Relaxed structures from a DFT study of Al(N(CH3)3) adsorbed on Pt(111)

They can include metastable forms and reference structures, such as a clean host or a free molecule. Learned potentials proposed many of the starting structures, and made any amorphous part.

A slab (AlC3H9NPt76), relaxed in rev-vdW-DF2 with the first 38 atoms held:
90
Lattice="12.1874 0 0 -6.0937 10.5546 0 0 0 25" pbc="T T F"
Pt 0 0 6
Pt 4.811 0.555 6
Pt 9.622 1.111 6
Pt 2.245 1.667 6
Pt 7.056 2.222 6
Pt -0.321 2.777 6
Pt 4.49 3.333 6
Pt 9.301 3.889 6
Pt 1.924 4.444 6
Pt 6.735 5 6
Pt -0.641 5.555 6
Pt 4.169 6.111 6
Pt -3.207 6.666 6
Pt 1.604 7.222 6
Pt 6.414 7.777 6
Pt -0.962 8.333 6
Pt 3.849 8.888 6
Pt -3.528 9.444 6
Pt 1.283 9.999 6
Pt 3.207 0.37 8.283
Pt 8.018 0.926 8.283
Pt 0.641 1.481 8.283
Pt 5.452 2.037 8.283
Pt 10.263 2.592 8.283
Pt 2.886 3.148 8.283
Pt 7.697 3.703 8.283
Pt 0.321 4.259 8.283
Pt 5.132 4.814 8.283
Pt -2.245 5.37 8.283
Pt 2.566 5.925 8.283
Pt 7.377 6.481 8.283
Pt 0 7.036 8.283
Pt 4.811 7.592 8.283
Pt -2.566 8.147 8.283
Pt 2.245 8.703 8.283
Pt -5.132 9.258 8.283
Pt -0.321 9.814 8.283
Pt 4.49 10.369 8.283
Pt 1.605 0.185 10.54
Pt 6.419 0.733 10.546
Pt 11.226 1.292 10.548
Pt 3.855 1.849 10.541
Pt 8.662 2.405 10.541
Pt 1.29 2.965 10.547
Pt 6.095 3.518 10.547
Pt -1.279 4.074 10.541
Pt 3.531 4.63 10.55
Pt 8.34 5.183 10.54
Pt -1.599 6.85 10.547
Pt -4.171 7.96 10.546
Pt 5.453 9.069 10.55
Pt -1.922 9.624 10.54
Pt 2.887 10.179 10.55
Pt 0.97 5.739 10.55
Pt 5.774 6.298 10.55
Pt 3.211 7.406 10.594
Pt 0.647 8.515 10.551
Pt 0.039 0.031 12.85
Pt 4.815 0.551 12.846
Pt 2.262 1.668 12.842
Pt 7.065 2.225 12.844
Pt -0.311 2.79 12.841
Pt 9.308 3.898 12.84
Pt 1.93 4.432 12.849
Pt -3.205 6.671 12.844
Pt -3.522 9.456 12.843
Pt 9.621 1.159 12.852
Pt 4.506 3.294 12.851
Pt 6.78 4.989 12.852
Pt -0.663 5.54 12.851
Pt 4.257 6.005 12.876
Pt 1.483 7.211 12.874
Pt 6.438 7.786 12.85
Pt -0.994 8.353 12.852
Pt 3.907 9.021 12.875
Pt 1.277 10.019 12.852
Al 3.221 7.414 14.474
H 3.198 5.268 16.507
H 1.576 6.015 16.487
N 3.192 7.392 16.453
H 1.349 8.444 16.513
H 5.189 6.679 16.56
H 5.024 8.457 16.578
H 2.805 9.477 16.552
C 2.593 6.1 16.894
C 4.593 7.517 16.946
C 2.365 8.54 16.919
H 2.563 6.064 17.994
H 4.599 7.506 18.047
H 2.331 8.547 18.02

A slab (AlC3H9NPt76), relaxed in rev-vdW-DF2 with the first 38 atoms held:
90
Lattice="12.1874 0 0 -6.0937 10.5546 0 0 0 25" pbc="T T F"
Pt 0 0 6
Pt 4.811 0.555 6
Pt 9.622 1.111 6
Pt 2.245 1.667 6
Pt 7.056 2.222 6
Pt -0.321 2.777 6
Pt 4.49 3.333 6
Pt 9.301 3.889 6
Pt 1.924 4.444 6
Pt 6.735 5 6
Pt -0.641 5.555 6
Pt 4.169 6.111 6
Pt -3.207 6.666 6
Pt 1.604 7.222 6
Pt 6.414 7.777 6
Pt -0.962 8.333 6
Pt 3.849 8.888 6
Pt -3.528 9.444 6
Pt 1.283 9.999 6
Pt 3.207 0.37 8.283
Pt 8.018 0.926 8.283
Pt 0.641 1.481 8.283
Pt 5.452 2.037 8.283
Pt 10.263 2.592 8.283
Pt 2.886 3.148 8.283
Pt 7.697 3.703 8.283
Pt 0.321 4.259 8.283
Pt 5.132 4.814 8.283
Pt -2.245 5.37 8.283
Pt 2.566 5.925 8.283
Pt 7.377 6.481 8.283
Pt 0 7.036 8.283
Pt 4.811 7.592 8.283
Pt -2.566 8.147 8.283
Pt 2.245 8.703 8.283
Pt -5.132 9.258 8.283
Pt -0.321 9.814 8.283
Pt 4.49 10.369 8.283
Pt 1.609 0.177 10.546
Pt 6.416 0.737 10.548
Pt 11.232 1.293 10.541
Pt 3.851 1.85 10.541
Pt 8.666 2.41 10.547
Pt 1.285 2.962 10.547
Pt 6.098 3.518 10.541
Pt -1.28 4.075 10.549
Pt 3.529 4.628 10.54
Pt 0.964 5.742 10.55
Pt 5.778 6.294 10.547
Pt 3.206 7.405 10.546
Pt 0.643 8.514 10.55
Pt 5.455 9.069 10.54
Pt -1.924 9.624 10.549
Pt 2.888 10.184 10.54
Pt 8.347 5.184 10.551
Pt -1.599 6.851 10.594
Pt -4.163 7.959 10.552
Pt 9.639 1.113 12.841
Pt 2.255 1.67 12.844
Pt 7.066 2.235 12.841
Pt 4.498 3.343 12.84
Pt 9.307 3.876 12.849
Pt 4.173 6.115 12.844
Pt 3.855 8.9 12.843
Pt 1.323 10.03 12.85
Pt -6.089 10.55 12.846
Pt 4.811 0.604 12.852
Pt -0.305 2.739 12.851
Pt 1.97 4.434 12.852
Pt 6.714 4.985 12.851
Pt -0.554 5.45 12.874
Pt -3.325 6.656 12.878
Pt 1.627 7.231 12.85
Pt 6.383 7.798 12.852
Pt -0.903 8.467 12.873
Pt -3.533 9.464 12.852
Al -1.585 6.86 14.475
H -1.325 4.74 16.517
H 0.511 6.346 16.494
N -1.551 6.85 16.454
H 0.166 8.098 16.509
H -3.016 5.315 16.554
H -3.489 7.71 16.577
H -2.144 8.886 16.558
C -1.998 5.507 16.922
C -0.154 7.122 16.897
C -2.474 7.912 16.945
H -1.986 5.477 18.023
H -0.109 7.12 17.998
H -2.47 7.925 18.047

A slab (AlC3H9NPt76), relaxed in rev-vdW-DF2 with the first 38 atoms held:
90
Lattice="12.1874 0 0 -6.0937 10.5546 0 0 0 25" pbc="T T F"
Pt 0 0 6
Pt 4.811 0.555 6
Pt 9.622 1.111 6
Pt 2.245 1.667 6
Pt 7.056 2.222 6
Pt -0.321 2.777 6
Pt 4.49 3.333 6
Pt 9.301 3.889 6
Pt 1.924 4.444 6
Pt 6.735 5 6
Pt -0.641 5.555 6
Pt 4.169 6.111 6
Pt -3.207 6.666 6
Pt 1.604 7.222 6
Pt 6.414 7.777 6
Pt -0.962 8.333 6
Pt 3.849 8.888 6
Pt -3.528 9.444 6
Pt 1.283 9.999 6
Pt 3.207 0.37 8.283
Pt 8.018 0.926 8.283
Pt 0.641 1.481 8.283
Pt 5.452 2.037 8.283
Pt 10.263 2.592 8.283
Pt 2.886 3.148 8.283
Pt 7.697 3.703 8.283
Pt 0.321 4.259 8.283
Pt 5.132 4.814 8.283
Pt -2.245 5.37 8.283
Pt 2.566 5.925 8.283
Pt 7.377 6.481 8.283
Pt 0 7.036 8.283
Pt 4.811 7.592 8.283
Pt -2.566 8.147 8.283
Pt 2.245 8.703 8.283
Pt -5.132 9.258 8.283
Pt -0.321 9.814 8.283
Pt 4.49 10.369 8.283
Pt 6.417 0.736 10.54
Pt 3.85 1.851 10.54
Pt 8.665 2.399 10.546
Pt 1.284 2.959 10.548
Pt 6.1 3.515 10.541
Pt -1.28 4.071 10.541
Pt 3.534 4.631 10.547
Pt 8.34 5.184 10.547
Pt 0.966 5.74 10.541
Pt 5.776 6.296 10.548
Pt -1.602 6.849 10.54
Pt -4.167 7.965 10.548
Pt 0.646 8.516 10.547
Pt -1.926 9.627 10.546
Pt 1.604 0.181 10.551
Pt 11.226 1.291 10.55
Pt 3.216 7.407 10.551
Pt 5.456 9.073 10.594
Pt 2.893 10.181 10.551
Pt 4.816 0.568 12.843
Pt 2.284 1.698 12.85
Pt 7.06 2.218 12.846
Pt 4.507 3.335 12.842
Pt 9.31 3.891 12.844
Pt 1.934 4.457 12.841
Pt -0.634 5.565 12.84
Pt 4.175 6.098 12.849
Pt -0.959 8.337 12.844
Pt 0.058 0.132 12.878
Pt 9.616 1.131 12.852
Pt -0.321 2.825 12.852
Pt 6.751 4.961 12.851
Pt -3.162 6.656 12.852
Pt 1.582 7.207 12.851
Pt 6.503 7.671 12.868
Pt 3.73 8.878 12.878
Pt -3.504 9.452 12.851
Pt 1.251 10.02 12.852
Al 5.471 9.074 14.474
H 5.629 6.841 16.389
H -4.64 8.344 16.437
N 5.515 8.961 16.45
H 3.972 7.501 16.474
H 3.628 9.913 16.642
H -4.887 10.109 16.564
H 11.127 0.462 16.678
C 5 7.618 16.844
C -5.259 9.129 16.894
C 4.655 10.041 17.011
H 5.018 7.525 17.942
H -5.206 9.057 17.992
H 4.667 9.99 18.111

A slab (AlC3H9NPt76), relaxed in rev-vdW-DF2 with the first 38 atoms held:
90
Lattice="12.1874 0 0 -6.0937 10.5546 0 0 0 25" pbc="T T F"
Pt 0 0 6
Pt 4.811 0.555 6
Pt 9.622 1.111 6
Pt 2.245 1.667 6
Pt 7.056 2.222 6
Pt -0.321 2.777 6
Pt 4.49 3.333 6
Pt 9.301 3.889 6
Pt 1.924 4.444 6
Pt 6.735 5 6
Pt -0.641 5.555 6
Pt 4.169 6.111 6
Pt -3.207 6.666 6
Pt 1.604 7.222 6
Pt 6.414 7.777 6
Pt -0.962 8.333 6
Pt 3.849 8.888 6
Pt -3.528 9.444 6
Pt 1.283 9.999 6
Pt 3.207 0.37 8.283
Pt 8.018 0.926 8.283
Pt 0.641 1.481 8.283
Pt 5.452 2.037 8.283
Pt 10.263 2.592 8.283
Pt 2.886 3.148 8.283
Pt 7.697 3.703 8.283
Pt 0.321 4.259 8.283
Pt 5.132 4.814 8.283
Pt -2.245 5.37 8.283
Pt 2.566 5.925 8.283
Pt 7.377 6.481 8.283
Pt 0 7.036 8.283
Pt 4.811 7.592 8.283
Pt -2.566 8.147 8.283
Pt 2.245 8.703 8.283
Pt -5.132 9.258 8.283
Pt -0.321 9.814 8.283
Pt 4.49 10.369 8.283
Pt 1.606 0.187 10.55
Pt 6.42 0.739 10.547
Pt 3.849 1.85 10.546
Pt 1.286 2.959 10.548
Pt 6.098 3.513 10.54
Pt -1.283 4.071 10.547
Pt 3.53 4.629 10.54
Pt 8.344 5.177 10.546
Pt 0.964 5.737 10.548
Pt 5.78 6.293 10.541
Pt -1.601 6.85 10.541
Pt 3.215 7.41 10.547
Pt -4.167 7.962 10.547
Pt 0.647 8.519 10.541
Pt 5.456 9.074 10.548
Pt -1.922 9.627 10.54
Pt 11.23 1.296 10.594
Pt 8.668 2.402 10.555
Pt 2.896 10.186 10.553
Pt 4.816 0.561 12.844
Pt 2.269 1.676 12.849
Pt 4.497 3.346 12.843
Pt 6.742 4.995 12.846
Pt 4.188 6.112 12.841
Pt -3.196 6.67 12.844
Pt 1.615 7.235 12.841
Pt -0.953 8.344 12.84
Pt 3.856 8.875 12.849
Pt 9.509 1.101 12.888
Pt 7.027 2.243 12.852
Pt -0.26 2.914 12.865
Pt 9.298 3.91 12.852
Pt 1.966 4.476 12.85
Pt -0.64 5.605 12.852
Pt 6.432 7.739 12.851
Pt -3.481 9.434 12.852
Pt 1.265 9.986 12.85
Pt -6.005 10.449 12.872
Al 11.259 1.31 14.476
H 1.29 0.802 16.349
H 1 2.562 16.315
N -0.755 1.371 16.448
H -1.27 3.43 16.502
H 5.507 9.815 16.587
H 9.54 2.306 16.686
H 3.842 10.447 16.734
C 0.682 1.614 16.769
C 10.985 0.067 17.009
C 10.588 2.487 16.96
H 0.811 1.656 17.863
H 11.087 0.081 18.106
H 10.683 2.55 18.056

A slab (AlC3H9NPt76), relaxed in rev-vdW-DF2 with the first 38 atoms held:
90
Lattice="12.1874 0 0 -6.0937 10.5546 0 0 0 25" pbc="T T F"
Pt 0 0 6
Pt 4.811 0.555 6
Pt 9.622 1.111 6
Pt 2.245 1.667 6
Pt 7.056 2.222 6
Pt -0.321 2.777 6
Pt 4.49 3.333 6
Pt 9.301 3.889 6
Pt 1.924 4.444 6
Pt 6.735 5 6
Pt -0.641 5.555 6
Pt 4.169 6.111 6
Pt -3.207 6.666 6
Pt 1.604 7.222 6
Pt 6.414 7.777 6
Pt -0.962 8.333 6
Pt 3.849 8.888 6
Pt -3.528 9.444 6
Pt 1.283 9.999 6
Pt 3.207 0.37 8.283
Pt 8.018 0.926 8.283
Pt 0.641 1.481 8.283
Pt 5.452 2.037 8.283
Pt 10.263 2.592 8.283
Pt 2.886 3.148 8.283
Pt 7.697 3.703 8.283
Pt 0.321 4.259 8.283
Pt 5.132 4.814 8.283
Pt -2.245 5.37 8.283
Pt 2.566 5.925 8.283
Pt 7.377 6.481 8.283
Pt 0 7.036 8.283
Pt 4.811 7.592 8.283
Pt -2.566 8.147 8.283
Pt 2.245 8.703 8.283
Pt -5.132 9.258 8.283
Pt -0.321 9.814 8.283
Pt 4.49 10.369 8.283
Pt 6.413 0.739 10.546
Pt 3.85 1.848 10.549
Pt 8.662 2.403 10.54
Pt 1.283 2.959 10.549
Pt 6.095 3.518 10.54
Pt -1.278 4.066 10.546
Pt 3.529 4.626 10.548
Pt 8.345 5.182 10.541
Pt 0.965 5.738 10.541
Pt 5.78 6.298 10.547
Pt -1.602 6.851 10.547
Pt 3.211 7.407 10.541
Pt -4.167 7.963 10.549
Pt 0.643 8.516 10.54
Pt -1.923 9.631 10.55
Pt 2.891 10.183 10.547
Pt 1.608 0.185 10.594
Pt 11.232 1.293 10.551
Pt 5.461 9.073 10.551
Pt 7.062 2.235 12.843
Pt 4.53 3.365 12.85
Pt 9.306 3.884 12.846
Pt 6.752 5.002 12.842
Pt -0.632 5.558 12.844
Pt 4.179 6.124 12.841
Pt 1.611 7.232 12.84
Pt 6.42 7.765 12.849
Pt 1.286 10.004 12.844
Pt 4.834 0.565 12.85
Pt 9.59 1.132 12.852
Pt 2.305 1.801 12.873
Pt -0.326 2.798 12.852
Pt 1.924 4.493 12.852
Pt -3.191 6.628 12.851
Pt -0.917 8.323 12.852
Pt 3.827 8.874 12.851
Pt -3.441 9.338 12.874
Pt 5.975 10.545 12.877
Al 1.621 0.195 14.473
N 1.646 0.178 16.452
H 3.519 1.178 16.517
H -4.516 8.611 16.51
H 6.077 9.415 16.542
H -2.475 9.949 16.496
H -0.155 1.298 16.57
H 1.339 2.277 16.559
C 3.065 0.253 16.901
C 0.877 1.357 16.942
C -5.079 9.464 16.915
H 3.105 0.243 18.001
H 0.878 1.367 18.044
H -5.074 9.429 18.016
